Relaxed crystal structures

Ca2Rh2Sb (C2/c), relaxed in r2SCAN:
{"group": "C2/c", "cell": {"a": 9.945, "b": 5.697, "c": 7.935, "beta": 102.92}, "sites": [["Ca", "8f", 0.1478, 0.1426, 0.148], ["Rh", "8f", 0.1341, 0.3611, 0.5007], ["Sb", "4e", 0, 0.6284, 0.25]]}

RhSb3 (Im-3), relaxed in r2SCAN:
{"group": "Im-3", "cell": {"a": 9.311}, "sites": [["Rh", "8c", 0.25, 0.25, 0.25], ["Sb", "24g", 0, 0.1543, 0.3397]]}

RhSb3 (Im-3), relaxed in OFR2:
{"group": "Im-3", "cell": {"a": 9.254}, "sites": [["Rh", "8c", 0.25, 0.25, 0.25], ["Sb", "24g", 0, 0.1543, 0.3398]]}

Ca10Rh4O (P-1), no spin, relaxed in r2SCAN:
{"group": "P-1", "cell": {"a": 8.712, "b": 6.51, "c": 7.385, "alpha": 90.52, "beta": 96.64, "gamma": 65.89}, "sites": [["Ca", "2i", -0.0022, 0.0804, 0.2457], ["Ca", "2i", 0.2024, 0.2758, 0.921], ["Ca", "2i", 0.1751, 0.531, 0.4165], ["Ca", "2i", 0.4405, 0.8716, 0.2909], ["Ca", "2i", 0.4387, 0.7296, 0.8344], ["Rh", "2i", 0.2091, 0.1049, 0.5612], ["Rh", "2i", 0.2197, 0.67, 0.0773], ["O", "1d", 0.5, 0, 0]]}

Ca8O (Fm-3m), no spin, relaxed in r2SCAN:
{"group": "Fm-3m", "cell": {"a": 10.824}, "sites": [["O", "4a", 0, 0, 0], ["Ca", "24e", 0.2335, 0, 0], ["Ca", "8c", 0.25, 0.25, 0.25]]}

CaO (Fm-3m), no spin, relaxed in r2SCAN:
{"group": "Fm-3m", "cell": {"a": 4.795}, "sites": [["O", "4a", 0, 0, 0], ["Ca", "4b", 0.5, 0.5, 0.5]]}

RhSb2 (P21/c), relaxed in r2SCAN:
{"group": "P2_1/c", "cell": {"a": 6.661, "b": 6.606, "c": 6.738, "beta": 116.21}, "sites": [["Rh", "4e", 0.2288, -0.0001, 0.2133], ["Sb", "4e", 0.1552, 0.1378, 0.8252], ["Sb", "4e", 0.349, 0.6357, 0.1274]]}
